Relaxed point defects in Bi2InTaO7 (Imma)

Each is one defect in a periodic cell, named by the atoms that it adds and removes. Nearby atoms may have rearranged, and its site needn't be the most stable one. Unless it was free, the lattice is the bulk crystal's, which may come from another functional.

O in place of one Bi atom (Bi15In8O57Ta8, charge +2, atomic moments summing to 0.9 μB), loosely relaxed in r2SCAN:
88
Lattice="7.4866 7.5775 0 7.4866 -7.5775 0 0 0 -10.688" pbc="T T T"
Ta 3.769 0.006 -10.652
Ta 3.928 3.794 -10.685
Ta 11.073 3.824 -10.652
O 3.636 1.893 -10.172
O 11.282 1.887 -10.048
O 14.311 -0.554 -9.692
O 5.365 -0.272 -9.484
O 7.546 1.796 -9.494
O 9.553 4.212 -9.505
O 7.45 -5.236 -9.358
O 9.742 -3.6 -9.438
O 12.949 -0.286 -9.265
O 4.907 -3.538 -9.2
O 7.503 -2.14 -9.201
O 2.548 -0.313 -9.222
O 10.144 -0.348 -9.164
O 5.039 3.965 -9.141
O 7.234 5.87 -8.966
Bi 5.573 -5.347 -8.152
Bi 1.992 1.807 -8.158
In 5.631 -1.852 -8.069
Bi 9.398 1.478 -8.08
In 9.315 -2.057 -7.971
In 1.876 -1.87 -7.985
Bi 5.799 2.101 -7.88
In 12.835 -1.937 -7.805
O 8.614 -0.27 -6.997
O 3.765 -1.856 -6.933
O 8.906 -3.868 -6.766
O 6.101 -3.568 -6.785
O 11.046 -1.937 -6.786
O 3.806 1.883 -6.816
O 6.188 4.019 -6.751
O 5.898 -0.237 -6.681
O 1.319 -0.125 -6.734
O 11.221 1.81 -6.737
O 9.016 4.114 -6.637
O 13.397 -0.369 -6.44
O 7.487 1.901 -6.06
O 7.28 -5.711 -5.555
Bi 4.005 -0.09 -5.509
Ta 7.467 -3.811 -5.432
Ta 7.481 0.043 -5.381
Bi 10.894 3.763 -5.407
Ta 7.482 7.531 -5.35
Ta 7.507 3.803 -5.269
Bi 11.478 0.058 -5.197
Bi 3.735 3.696 -5.126
O 7.645 -1.887 -5.002
O 7.643 5.669 -4.743
O 5.977 0.245 -4.158
O 9.073 -3.907 -4.08
O 8.919 0.255 -4.113
O 9.008 3.332 -4.141
O 6.035 3.478 -4.088
O 3.606 -1.975 -3.961
O 6.168 -3.873 -3.893
O 13.438 0.1 -3.867
O 1.228 0.326 -3.808
O 11.203 -1.956 -3.748
O 11.326 1.862 -3.72
O 3.709 1.978 -3.676
Bi 9.191 -1.943 -2.958
In 5.609 1.838 -2.733
In 9.438 1.806 -2.715
In 5.708 -5.63 -2.642
In 9.364 -5.535 -2.622
Bi 5.442 -2.237 -2.577
Bi 1.864 -1.388 -2.617
Bi 13.094 -1.594 -2.376
O 7.508 1.843 -1.716
O 7.544 -5.204 -1.592
O 7.63 5.577 -1.5
O 4.913 -4.02 -1.432
O 2.508 0.34 -1.448
O 9.789 -3.746 -1.314
O 7.337 -2.226 -1.286
O 9.835 0.143 -1.323
O 5.308 0.262 -1.288
O 12.696 0.332 -1.312
O 5.212 3.406 -1.296
O 9.649 3.319 -1.223
O 3.702 -1.895 -0.621
O 11.566 -1.865 -0.401
Bi 7.682 3.636 -0.259
Bi 7.204 0.016 -0.138
Ta 11.219 0.04 -0.078
Bi 7.948 -3.759 -0.015

O in place of one Bi atom (Bi15In8O57Ta8, charge +4, atomic moments summing to 0.9 μB), loosely relaxed in r2SCAN:
88
Lattice="7.4866 7.5775 0 7.4866 -7.5775 0 0 0 -10.688" pbc="T T T"
Bi 7.924 -3.784 -10.678
Ta 11.06 3.835 -10.668
Ta 3.791 0.028 -10.622
O 3.766 1.92 -10.119
O 11.261 1.889 -10.086
O 14.309 -0.571 -9.676
O 9.731 -3.643 -9.477
O 7.5 1.87 -9.508
O 9.577 4.207 -9.487
O 5.383 -0.268 -9.433
O 7.407 -5.265 -9.32
O 10.28 -0.665 -9.278
O 13.001 -0.325 -9.295
O 4.868 -3.523 -9.172
O 7.465 -2.175 -9.197
O 2.569 -0.309 -9.211
O 5.053 4.169 -9.222
O 7.27 5.962 -8.974
Bi 5.507 -5.311 -8.144
Bi 1.954 1.841 -8.126
In 9.296 -2.036 -7.961
In 5.609 -1.868 -8.01
In 2.006 -1.881 -7.943
Bi 9.21 1.942 -7.868
Bi 5.678 1.961 -7.91
In 12.789 -1.943 -7.729
O 8.631 -0.216 -7.068
O 8.797 4.021 -6.878
O 8.821 -3.883 -6.826
O 6.031 -3.644 -6.754
O 3.791 -1.869 -6.829
O 1.258 -0.116 -6.784
O 10.995 -1.892 -6.683
O 5.859 -0.126 -6.732
O 3.757 1.925 -6.727
O 11.142 1.843 -6.63
O 5.922 3.936 -6.642
O 13.337 -0.298 -6.458
O 7.53 1.905 -6.256
Ta 7.529 0.002 -5.451
O 7.282 -5.722 -5.434
Ta 7.49 -3.818 -5.424
Bi 4.007 -0.084 -5.4
Ta 7.485 7.519 -5.359
Bi 11.387 0.037 -5.304
Ta 7.54 3.771 -5.327
Bi 4.006 3.622 -5.153
O 7.61 -1.891 -5.145
Bi 11.193 3.692 -5.131
O 7.555 5.628 -4.927
O 5.997 0.199 -4.192
O 8.914 0.349 -4.202
O 9.034 3.363 -4.199
O 6.082 3.285 -4.15
O 8.94 -3.915 -4.002
O 5.969 -3.796 -3.992
O 3.645 -1.907 -3.794
O 13.449 0.113 -3.835
O 1.282 0.194 -3.834
O 3.736 1.913 -3.693
O 11.346 1.933 -3.682
O 11.488 -2.042 -3.594
Bi 9.301 -2.099 -2.805
In 9.38 -5.597 -2.68
In 5.626 1.749 -2.711
In 9.417 1.812 -2.736
In 5.729 -5.538 -2.617
Bi 5.488 -2.122 -2.519
Bi 1.892 -1.435 -2.507
Bi 12.999 -1.363 -2.361
O 7.294 5.478 -1.818
O 7.528 1.807 -1.7
O 7.589 -5.208 -1.602
O 5.019 -3.939 -1.372
O 9.846 -3.738 -1.366
O 2.543 0.371 -1.424
O 7.541 -2.21 -1.33
O 5.37 0.195 -1.251
O 9.787 0.173 -1.315
O 12.708 0.418 -1.291
O 5.263 3.322 -1.265
O 9.666 3.363 -1.271
O 11.678 -1.834 -0.667
O 3.704 -1.872 -0.597
Bi 7.609 3.546 -0.336
Bi 7.253 -0.028 -0.052
Ta 11.14 0.07 -0.047
Ta 3.963 3.815 -0.02

O in place of one In atom (Bi16In7O57Ta8, charge +1, atomic moments summing to 1.7 μB), loosely relaxed in r2SCAN:
88
Lattice="7.4866 7.5775 0 7.4866 -7.5775 0 0 0 -10.688" pbc="T T T"
Ta 11.348 0.003 -10.673
Bi 0.195 -0.08 -10.568
Ta 3.827 3.829 -10.649
Bi 7.749 3.782 -10.603
Bi 7.543 -3.568 -10.467
O 3.777 1.915 -10.26
O 11.195 1.896 -9.83
O 9.66 -3.386 -9.655
O 7.506 -5.686 -9.419
O 12.693 -0.34 -9.373
O 9.722 -0.183 -9.354
O 7.524 1.857 -9.391
O 5.16 4.13 -9.432
O 5.2 -3.613 -9.29
O 5.026 -0.22 -9.255
O 2.162 -0.08 -9.31
O 9.629 3.894 -9.291
O 7.585 5.71 -9.117
O 7.473 -1.929 -8.964
Bi 5.522 1.656 -8.165
Bi 9.457 1.804 -8.171
Bi 5.572 -5.493 -8.13
In 1.978 -1.91 -8.018
In 9.395 -1.885 -8.04
In 5.737 5.686 -8.002
In 5.642 -1.884 -7.941
Bi 1.73 1.602 -7.839
O 11.305 -1.826 -7.077
O 3.812 -1.992 -6.989
O 6.257 0.025 -6.88
O 6.256 -3.759 -6.832
O 1.298 -0.278 -6.751
O 3.716 1.671 -6.815
O 11.249 2.031 -6.771
O 6.25 3.938 -6.826
O 9.06 -3.566 -6.726
O 13.516 -0.218 -6.6
O 9.064 -0.297 -6.545
O 9.028 4.121 -6.516
O 7.856 -5.702 -5.605
Bi 11.435 -0.116 -5.595
Ta 7.556 -3.789 -5.373
Bi 10.974 -3.82 -5.366
Ta 7.555 -0.002 -5.379
O 7.711 1.913 -5.423
Ta 7.444 3.828 -5.371
Bi 10.963 3.803 -5.349
Ta 7.47 7.556 -5.205
O 7.06 -1.88 -5.092
Bi 3.715 0.128 -5.103
O 7.109 5.663 -4.756
O 9.095 -3.387 -4.163
O 11.426 -1.887 -4.166
O 1.564 -0.294 -4.053
O 5.902 0.191 -4.099
O 13.572 0.398 -3.978
O 3.714 1.937 -3.958
O 6.258 -4.043 -3.937
O 6.118 3.524 -3.903
O 9.003 3.856 -3.914
O 8.743 -0.065 -3.787
O 11.038 1.955 -3.811
O 3.828 -1.943 -3.705
Bi 5.883 -1.868 -2.956
In 12.894 1.985 -2.794
Bi 5.681 5.378 -2.809
Bi 9.576 -1.774 -2.665
In 5.484 1.832 -2.727
In 9.244 1.928 -2.749
Bi 1.954 -1.858 -2.601
O 8.824 -5.21 -2.211
O 7.652 -5.638 -1.732
O 7.387 1.833 -1.697
O 4.84 3.564 -1.591
O 5.02 0.102 -1.464
O 7.573 5.585 -1.486
O 9.369 -4.268 -1.353
O 5.045 -4.009 -1.386
O 7.686 -1.894 -1.443
O 12.568 0.59 -1.275
O 2.15 -0.075 -1.199
O 9.718 0.39 -1.223
O 9.686 3.457 -1.184
O 11.237 -1.847 -0.608
Bi 7.743 0.114 -0.195
O 3.681 -1.952 -0.116
Ta 3.742 0.008 -0.058
Ta 11.267 3.747 -0.001

O in place of one In atom (Bi16In7O57Ta8, charge +2, atomic moments summing to 0.9 μB), loosely relaxed in r2SCAN:
88
Lattice="7.4866 7.5775 0 7.4866 -7.5775 0 0 0 -10.688" pbc="T T T"
Ta 3.828 -3.819 -10.661
Ta 3.819 3.827 -10.681
O 3.797 -1.958 -10.642
Bi 7.725 3.809 -10.587
Bi 7.557 -3.573 -10.451
Bi 0.167 -0.08 -10.545
O 3.753 1.908 -10.344
O 11.194 1.905 -9.844
O 9.681 -3.387 -9.635
O 5.186 4.13 -9.489
O 7.508 -5.737 -9.391
O 12.741 -0.346 -9.429
O 7.505 1.885 -9.388
O 5.266 -3.647 -9.292
O 5.066 -0.181 -9.264
O 9.748 -0.181 -9.343
O 2.167 -0.069 -9.339
O 9.63 3.876 -9.318
O 7.594 5.716 -9.12
O 7.491 -1.91 -8.975
Bi 9.463 1.797 -8.171
Bi 5.585 -5.508 -8.105
Bi 5.522 1.689 -8.142
In 1.997 -1.905 -8.027
In 9.406 -1.887 -8.025
In 5.721 5.684 -8.021
In 5.664 -1.869 -7.949
Bi 1.758 1.601 -7.819
O 11.318 -1.828 -7.076
O 3.834 -1.99 -7.014
O 6.308 0.066 -6.902
O 6.266 3.886 -6.898
O 6.252 -3.756 -6.832
O 11.236 2.089 -6.762
O 9.067 -3.579 -6.715
O 1.336 -0.276 -6.739
O 3.723 1.623 -6.731
O 13.526 -0.199 -6.646
O 9.102 -0.279 -6.518
O 9.038 4.131 -6.506
O 7.858 -5.715 -5.619
Bi 11.399 -0.116 -5.609
Ta 7.552 -3.795 -5.368
Ta 7.553 -0.001 -5.364
O 7.754 1.928 -5.361
Ta 7.415 3.823 -5.412
Bi 10.981 3.818 -5.384
Bi 10.961 -3.859 -5.332
Ta 14.927 -0.032 -5.23
O 7.1 -1.877 -5.12
Bi 3.684 0.106 -5.055
O 7.014 5.653 -4.84
O 11.339 -1.858 -4.165
O 9.081 -3.426 -4.138
O 5.895 0.186 -4.104
O 1.502 -0.411 -4.024
O 13.554 0.413 -4.005
O 6.043 3.524 -3.971
O 6.243 -4.04 -3.943
O 3.683 1.903 -3.922
O 8.938 3.931 -3.884
O 8.733 -0.05 -3.762
O 11.005 2.003 -3.828
O 3.73 -1.986 -3.46
Bi 5.865 -1.891 -2.887
Bi 5.633 5.382 -2.864
In 9.233 1.953 -2.757
In 12.87 1.993 -2.812
Bi 9.544 -1.788 -2.672
In 5.495 1.835 -2.728
Bi 9.358 5.618 -2.596
O 8.916 -5.259 -2.165
O 7.713 -5.659 -1.722
O 7.404 1.896 -1.68
O 4.836 3.578 -1.626
O 7.558 5.547 -1.588
O 5.069 0.085 -1.451
O 9.392 -4.218 -1.359
O 5.071 -3.992 -1.383
O 7.608 -1.891 -1.428
O 12.557 0.611 -1.294
O 9.715 3.733 -1.283
O 2.204 -0.342 -1.239
O 9.712 0.454 -1.205
O 11.208 -1.836 -0.63
Bi 7.732 0.136 -0.186
Ta 3.778 -0.012 -0.046
Ta 11.347 0.006 -0.005

Ta in place of one O atom (Bi16In8O55Ta9, charge +3), loosely relaxed in r2SCAN:
88
Lattice="7.4866 7.5775 0 7.4866 -7.5775 0 0 0 -10.688" pbc="T T T"
Ta 11.183 -3.784 -10.663
Bi 7.263 -3.744 -10.653
Ta 11.191 3.783 -10.643
Bi 7.18 3.603 -10.502
O 3.644 1.938 -10.116
O 11.311 1.934 -10.106
O 1.906 -0.338 -9.479
O 13.011 -0.338 -9.457
O 5.29 -3.46 -9.399
O 9.739 -3.428 -9.417
O 5.151 4.146 -9.398
O 9.874 4.137 -9.358
O 10.127 -0.215 -9.164
O 7.416 1.314 -9.167
O 7.44 -1.831 -9.137
O 4.698 -0.257 -9.067
Ta 7.469 7.334 -8.759
O 7.462 5.476 -8.75
Bi 9.296 -5.314 -8.081
Bi 9.433 1.572 -8.053
Bi 5.602 -5.36 -8.04
In 9.252 -1.819 -7.988
Bi 5.432 1.548 -8.039
In 12.763 -1.969 -7.919
In 2.176 -1.946 -7.945
In 5.693 -1.828 -7.932
O 1.189 -0.179 -7.041
O 13.734 -0.189 -7.022
O 8.741 -3.582 -6.866
O 11.038 -2.007 -6.828
O 3.876 -1.902 -6.812
O 8.881 -0.073 -6.763
O 5.929 -3.632 -6.701
O 6.013 -0.051 -6.698
O 11.265 1.725 -6.667
O 3.601 1.748 -6.615
O 5.938 4.163 -6.484
O 9.015 4.207 -6.495
O 7.461 -5.615 -5.758
O 7.487 2.006 -5.771
Ta 7.472 -7.533 -5.358
Bi 3.76 -3.679 -5.442
Bi 3.944 3.85 -5.355
Ta 7.522 3.872 -5.353
Ta 7.495 -3.735 -5.337
Ta 7.489 0.107 -5.278
O 7.445 -1.814 -5.235
Bi 3.789 0.141 -5.106
Bi 11.187 0.159 -5.099
O 7.427 5.779 -4.648
O 1.597 0.378 -4.325
O 13.398 0.399 -4.267
O 6.01 -3.772 -3.995
O 8.959 -3.79 -4.044
O 8.977 0.24 -4.023
O 6.103 0.23 -3.92
O 6.036 3.599 -3.891
O 3.716 -2.106 -3.847
O 11.373 -2.055 -3.834
O 8.805 3.601 -3.844
O 3.851 1.852 -3.675
O 11.173 1.896 -3.717
In 9.418 -5.574 -2.854
In 5.57 -5.526 -2.805
Bi 5.772 5.397 -2.657
Bi 9.53 -2.069 -2.569
Bi 5.544 -2.027 -2.569
In 5.662 1.87 -2.584
In 9.341 1.859 -2.638
Bi 9.349 5.331 -2.582
O 7.52 -5.413 -1.909
O 10.007 -3.967 -1.531
O 7.523 1.895 -1.509
O 10.024 3.516 -1.463
O 7.547 -2.192 -1.403
O 2.325 0.489 -1.363
O 5.322 -3.908 -1.294
O 12.681 0.527 -1.342
O 9.81 0.307 -1.185
O 5.316 3.528 -1.217
O 7.58 5.12 -1.177
O 5.252 0.305 -1.071
Bi 7.505 -7.42 -1.002
O 3.693 -1.85 -0.618
O 11.281 -1.849 -0.619
Bi 7.554 -0.006 -0.192
Ta 11.359 0.019 -0.056
Ta 3.63 0.013 -0.041

Ta in place of one O atom (Bi16In8O55Ta9, charge +5), loosely relaxed in r2SCAN:
88
Lattice="7.4866 7.5775 0 7.4866 -7.5775 0 0 0 -10.688" pbc="T T T"
Ta 3.63 0.073 -10.637
Ta 11.345 0.072 -10.637
Bi 7.484 -3.492 -10.424
O 3.269 1.953 -10.129
O 11.704 1.952 -10.128
O 7.484 1.744 -9.598
O 5.317 -3.397 -9.423
O 9.651 -3.393 -9.437
O 1.878 -0.298 -9.285
O 13.092 -0.293 -9.28
O 5.067 3.675 -9.211
O 9.904 3.675 -9.215
O 7.481 -1.698 -9.14
O 4.857 0.022 -9.08
O 10.106 0.024 -9.088
O 7.484 5.443 -8.821
Ta 7.485 7.288 -8.428
Bi 5.496 -5.297 -8.185
Bi 9.474 -5.291 -8.188
In 2.158 -2.162 -8.055
In 12.811 -2.162 -8.049
In 5.628 -1.745 -8.011
In 9.339 -1.739 -8.019
Bi 5.688 1.803 -7.979
Bi 9.278 1.807 -7.977
O 11.129 -1.952 -6.913
O 3.829 -1.929 -6.909
O 3.764 1.921 -6.875
O 11.209 1.918 -6.889
O 6.079 -3.526 -6.771
O 8.801 -3.507 -6.821
O 1.212 -0.361 -6.835
O 13.76 -0.368 -6.829
O 6.09 -0.244 -6.57
O 8.892 -0.239 -6.567
O 6.026 4.08 -6.529
O 8.943 4.077 -6.54
O 7.478 -5.672 -5.603
O 7.486 1.922 -5.544
Ta 7.482 -3.754 -5.432
Bi 3.916 3.781 -5.353
Bi 11.131 3.79 -5.373
Bi 3.93 0.017 -5.305
Bi 11.024 0.012 -5.312
Ta 7.499 3.819 -5.277
Ta 7.487 -7.556 -5.242
Ta 7.483 0.009 -5.187
O 7.482 -1.925 -4.592
O 7.491 5.7 -4.468
O 9.021 -3.952 -4.096
O 5.932 -3.944 -4.087
O 13.403 0.148 -4.1
O 1.589 0.153 -4.121
O 3.779 -1.897 -4.041
O 11.203 -1.892 -4.041
O 5.964 0.184 -3.93
O 9.019 0.18 -3.94
O 9 3.648 -3.91
O 5.963 3.651 -3.919
O 3.801 1.863 -3.825
O 11.18 1.864 -3.834
Bi 9.31 -2.151 -2.835
Bi 5.665 -2.142 -2.822
In 1.966 1.915 -2.824
In 13.008 1.915 -2.819
Bi 5.669 5.685 -2.827
Bi 9.308 5.666 -2.83
In 5.558 1.904 -2.677
In 9.424 1.901 -2.684
O 7.489 -5.642 -2
O 7.492 1.928 -1.739
O 4.965 -3.961 -1.533
O 10.024 -3.961 -1.547
O 7.494 -2.195 -1.396
O 2.222 0.301 -1.35
O 7.491 5.72 -1.437
O 12.752 0.299 -1.349
O 5.32 3.533 -1.209
O 9.664 3.537 -1.218
O 5.113 0.407 -1.097
O 9.866 0.406 -1.103
Bi 7.493 -7.275 -0.633
Bi 7.494 0.145 -0.335
O 3.606 -1.861 -0.155
O 11.373 -1.861 -0.154
Bi 7.486 3.692 -0.194
Ta 3.769 3.795 -0.069
Ta 11.206 3.795 -0.068

Ta in place of one O atom (Bi16In8O55Ta9, charge +7), loosely relaxed in r2SCAN:
88
Lattice="7.4866 7.5775 0 7.4866 -7.5775 0 0 0 -10.688" pbc="T T T"
O 3.771 1.891 -10.678
O 11.714 1.896 -10.656
Bi 7.277 3.759 -10.653
Bi 7.346 -3.691 -10.556
Bi 14.84 -0.119 -10.519
O 2.354 -0.234 -9.456
O 5.209 -0.089 -9.496
O 5.234 3.895 -9.493
O 9.881 -3.585 -9.397
O 5.263 -3.491 -9.349
O 12.745 -0.305 -9.348
O 9.948 -0.004 -9.266
O 9.938 3.829 -9.281
O 7.464 -1.81 -9.06
O 7.485 1.858 -9.089
O 7.342 -5.689 -9.027
O 7.457 5.606 -9.046
In 1.875 -1.865 -8.154
In 9.352 -1.921 -8.155
Bi 12.883 1.892 -8.241
In 5.547 -1.719 -8.139
Bi 1.913 1.912 -8.133
In 5.535 5.515 -8.12
Bi 5.554 1.867 -7.995
Bi 9.259 1.841 -7.944
O 3.736 -1.867 -7.068
O 11.2 -1.917 -7.061
O 8.709 -3.766 -6.922
O 1.225 -0.046 -6.93
O 6.045 -0.123 -6.791
O 6.048 3.947 -6.76
O 8.943 -0.362 -6.699
O 8.946 4.213 -6.66
O 3.627 1.897 -6.565
O 6.078 -4.39 -6.401
O 13.556 0.563 -6.401
O 11.225 1.859 -6.217
O 7.62 1.902 -6.114
Bi 10.774 -0.413 -5.472
Bi 10.795 4.207 -5.491
Ta 7.642 -3.645 -5.361
Ta 0.159 -0.144 -5.375
Ta 7.399 0.089 -5.379
Ta 7.42 3.719 -5.383
Bi 3.803 0.182 -5.096
Bi 3.839 3.636 -5.103
O 7.332 -1.872 -4.978
Ta 12.783 1.886 -5.006
O 7.387 5.671 -4.895
O 1.565 0.456 -4.273
O 9.064 -4.129 -4.223
O 8.916 0.266 -4.112
O 6.018 0.377 -4.101
O 6.033 3.439 -4.087
O 8.932 3.502 -4.102
O 6.348 -4.362 -3.97
O 13.838 0.574 -3.968
O 3.725 -1.85 -3.858
O 11.254 -1.961 -3.817
O 3.777 1.911 -3.599
O 11.525 1.882 -3.52
Bi 5.733 -1.91 -2.658
In 9.341 1.885 -2.722
Bi 5.763 5.684 -2.671
In 9.256 -5.67 -2.626
In 5.639 1.904 -2.567
Bi 9.497 -1.807 -2.396
Bi 9.483 5.541 -2.411
In 5.661 -5.695 -2.086
O 2.369 0.139 -1.583
O 7.462 1.896 -1.57
O 9.833 -3.929 -1.531
O 5.317 -0.032 -1.428
O 9.896 0.294 -1.414
O 9.911 3.485 -1.424
O 5.313 3.832 -1.416
O 7.571 -5.679 -1.328
O 5.403 -3.702 -1.306
O 7.514 -1.867 -1.252
O 12.862 -0.105 -1.311
O 7.532 5.638 -1.211
O 3.554 -1.943 -0.654
O 10.999 -1.858 -0.601
Ta 3.668 -0.012 -0.159
Ta 11.176 -3.789 -0.127
Bi 7.27 0.034 -0.005
Ta 11.214 -0.008 -0.02
Ta 11.209 3.791 -0.007

Ta in place of one O atom (Bi16In8O55Ta9, charge -1), loosely relaxed in r2SCAN:
88
Lattice="7.4866 7.5775 0 7.4866 -7.5775 0 0 0 -10.688" pbc="T T T"
Bi 7.569 -3.639 -10.486
O 11.217 1.994 -10.281
O 3.78 2.002 -10.239
Bi 7.53 3.931 -10.066
O 5.31 -3.295 -9.63
O 9.806 -3.203 -9.576
O 5.248 4.241 -9.467
O 12.892 -0.177 -9.378
O 9.843 4.254 -9.407
O 2.1 -0.166 -9.338
O 4.88 -0.228 -9.196
O 10.154 -0.199 -9.138
O 7.553 1.367 -9.141
O 7.535 -1.931 -9
Ta 7.516 -7.362 -8.683
O 7.522 5.676 -8.69
Bi 5.52 -5.411 -8.185
Bi 9.409 -5.386 -8.145
In 5.682 -1.871 -8.007
Bi 5.52 1.517 -8.014
Bi 9.52 1.538 -7.976
In 2.115 -1.884 -7.888
In 12.905 -1.886 -7.931
In 9.373 -1.835 -7.946
O 3.907 -1.933 -6.852
O 13.799 -0.234 -6.912
O 6.017 -3.649 -6.754
O 8.789 -3.586 -6.831
O 11.164 -1.953 -6.817
O 1.282 -0.251 -6.823
O 6.156 -0.154 -6.808
O 8.966 -0.124 -6.689
O 11.411 1.462 -6.597
O 5.981 4.108 -6.565
O 3.802 1.529 -6.531
O 9.046 4.123 -6.512
O 7.505 1.955 -5.895
Bi 3.895 -3.774 -5.499
O 7.483 -5.656 -5.427
Ta 7.516 -3.765 -5.406
Bi 3.994 3.754 -5.382
Ta 7.533 3.805 -5.398
Ta 7.471 0.063 -5.275
Ta 7.478 7.548 -5.303
O 7.443 -1.83 -5.066
Bi 11.17 0.036 -5.035
Bi 3.7 0.061 -5.012
O 7.477 5.692 -4.642
O 13.318 0.24 -4.214
O 5.913 -3.79 -4.102
O 1.574 0.269 -4.145
O 5.993 0.329 -4.067
O 8.906 -3.771 -3.994
O 8.869 0.281 -3.966
O 5.941 3.547 -4.031
O 3.543 -2.349 -3.869
O 11.324 -2.247 -3.813
O 8.627 3.502 -3.789
O 3.75 1.877 -3.69
O 11.129 1.891 -3.728
In 5.573 -5.569 -2.866
In 9.334 -5.547 -2.814
Bi 5.472 -2.098 -2.616
Bi 9.415 -2.087 -2.594
In 5.619 1.872 -2.627
In 9.333 1.851 -2.574
Bi 9.21 5.309 -2.639
Bi 5.685 5.356 -2.64
O 7.442 -5.437 -1.93
O 7.457 1.817 -1.572
O 5.077 -3.919 -1.517
O 7.425 -2.11 -1.504
O 5.113 3.568 -1.47
O 9.818 -3.907 -1.426
O 12.636 0.543 -1.357
O 9.807 3.564 -1.396
O 2.269 0.557 -1.302
O 5.187 0.297 -1.191
O 9.703 0.269 -1.11
O 7.461 5.158 -1.022
Bi 7.467 -7.452 -0.919
O 3.596 -1.794 -0.72
O 11.422 -1.794 -0.747
Bi 7.455 0.101 -0.247
Ta 3.722 -3.738 -0.049
Ta 3.605 0.041 -0.047
Ta 11.361 0.025 -0.042
Ta 3.805 3.839 -0.038

Ta in place of one O atom (Bi16In8O55Ta9, charge -3), loosely relaxed in r2SCAN:
88
Lattice="7.4866 7.5775 0 7.4866 -7.5775 0 0 0 -10.688" pbc="T T T"
Ta 11.293 -0.101 -10.652
Ta 3.859 0.014 -10.603
Bi 7.704 0.095 -10.65
Bi 0.345 -0.184 -10.344
O 4.075 1.856 -10.081
O 11.081 1.864 -10.053
O 5.255 -3.671 -9.588
O 5.296 -0.525 -9.511
O 2.453 -0.51 -9.373
O 5.51 3.86 -9.396
O 10.43 -3.073 -9.318
O 12.488 -0.612 -9.305
O 9.765 -0.192 -9.332
O 7.613 1.968 -9.348
O 9.863 4.028 -9.196
O 7.638 -1.971 -8.976
O 7.59 5.681 -8.926
Bi 8.659 -5.374 -8.594
Bi 9.6 1.936 -8.207
In 5.73 -2.095 -8.101
Bi 5.543 2.068 -8.059
Bi 13.384 1.603 -7.967
In 5.687 5.511 -7.956
In 9.484 -1.823 -7.909
In 1.901 -1.888 -7.835
O 3.863 -2.051 -7.084
O 3.661 2.231 -7.005
O 11.35 -1.971 -6.862
O 13.928 -0.478 -6.777
O 6.223 -0.489 -6.74
O 6.007 3.817 -6.7
O 6.047 -3.584 -6.556
O 9.023 -0.199 -6.606
O 11.152 2.154 -6.624
O 8.849 4.072 -6.57
O 8.946 -3.294 -6.392
O 1.701 -0.399 -6.237
O 7.386 1.811 -5.643
Bi 11.088 -3.729 -5.54
Bi 3.987 -3.637 -5.482
Bi 3.806 0.145 -5.546
O 7.593 -5.731 -5.42
Ta 7.489 -0.089 -5.414
Ta 7.528 3.717 -5.257
Ta 7.517 7.512 -5.271
Ta 7.517 -3.806 -5.153
Bi 11.129 0.14 -5.212
O 7.295 5.596 -4.659
O 7.424 -1.891 -4.544
O 3.613 -1.477 -4.167
O 13.3 0.155 -4.149
O 5.92 -4.012 -3.984
O 11.113 -1.761 -4.005
O 9.001 0.123 -3.967
O 6.004 0.199 -4.024
O 5.854 3.554 -4.012
O 3.569 1.645 -3.853
O 8.757 3.447 -3.861
O 8.806 -4.01 -3.721
O 11.123 1.77 -3.682
O 1.059 0.073 -3.57
In 13.058 1.81 -2.887
Bi 5.669 5.501 -2.866
Bi 5.513 -1.605 -2.778
In 5.491 1.872 -2.766
Bi 9.307 -1.739 -2.696
Bi 1.901 -1.67 -2.572
In 1.815 1.818 -2.611
In 9.3 1.825 -2.636
O 7.301 -1.296 -1.68
O 7.338 -5.603 -1.578
O 4.913 0.229 -1.551
O 7.395 1.78 -1.586
O 7.472 5.573 -1.563
O 4.848 -4.323 -1.369
O 5.43 3.583 -1.37
O 9.717 0.156 -1.274
O 10.152 -4.416 -1.237
O 2.202 0.184 -1.191
O 9.586 3.435 -1.222
O 12.697 0.676 -1.031
O 11.426 -1.882 -0.846
O 3.703 -1.938 -0.674
Bi 7.424 3.681 -0.172
Bi 8.109 -3.228 -0.079
Ta 6.139 -5.095 -0.042
Ta 3.942 3.822 -0.034
Ta 10.999 3.858 -0.031
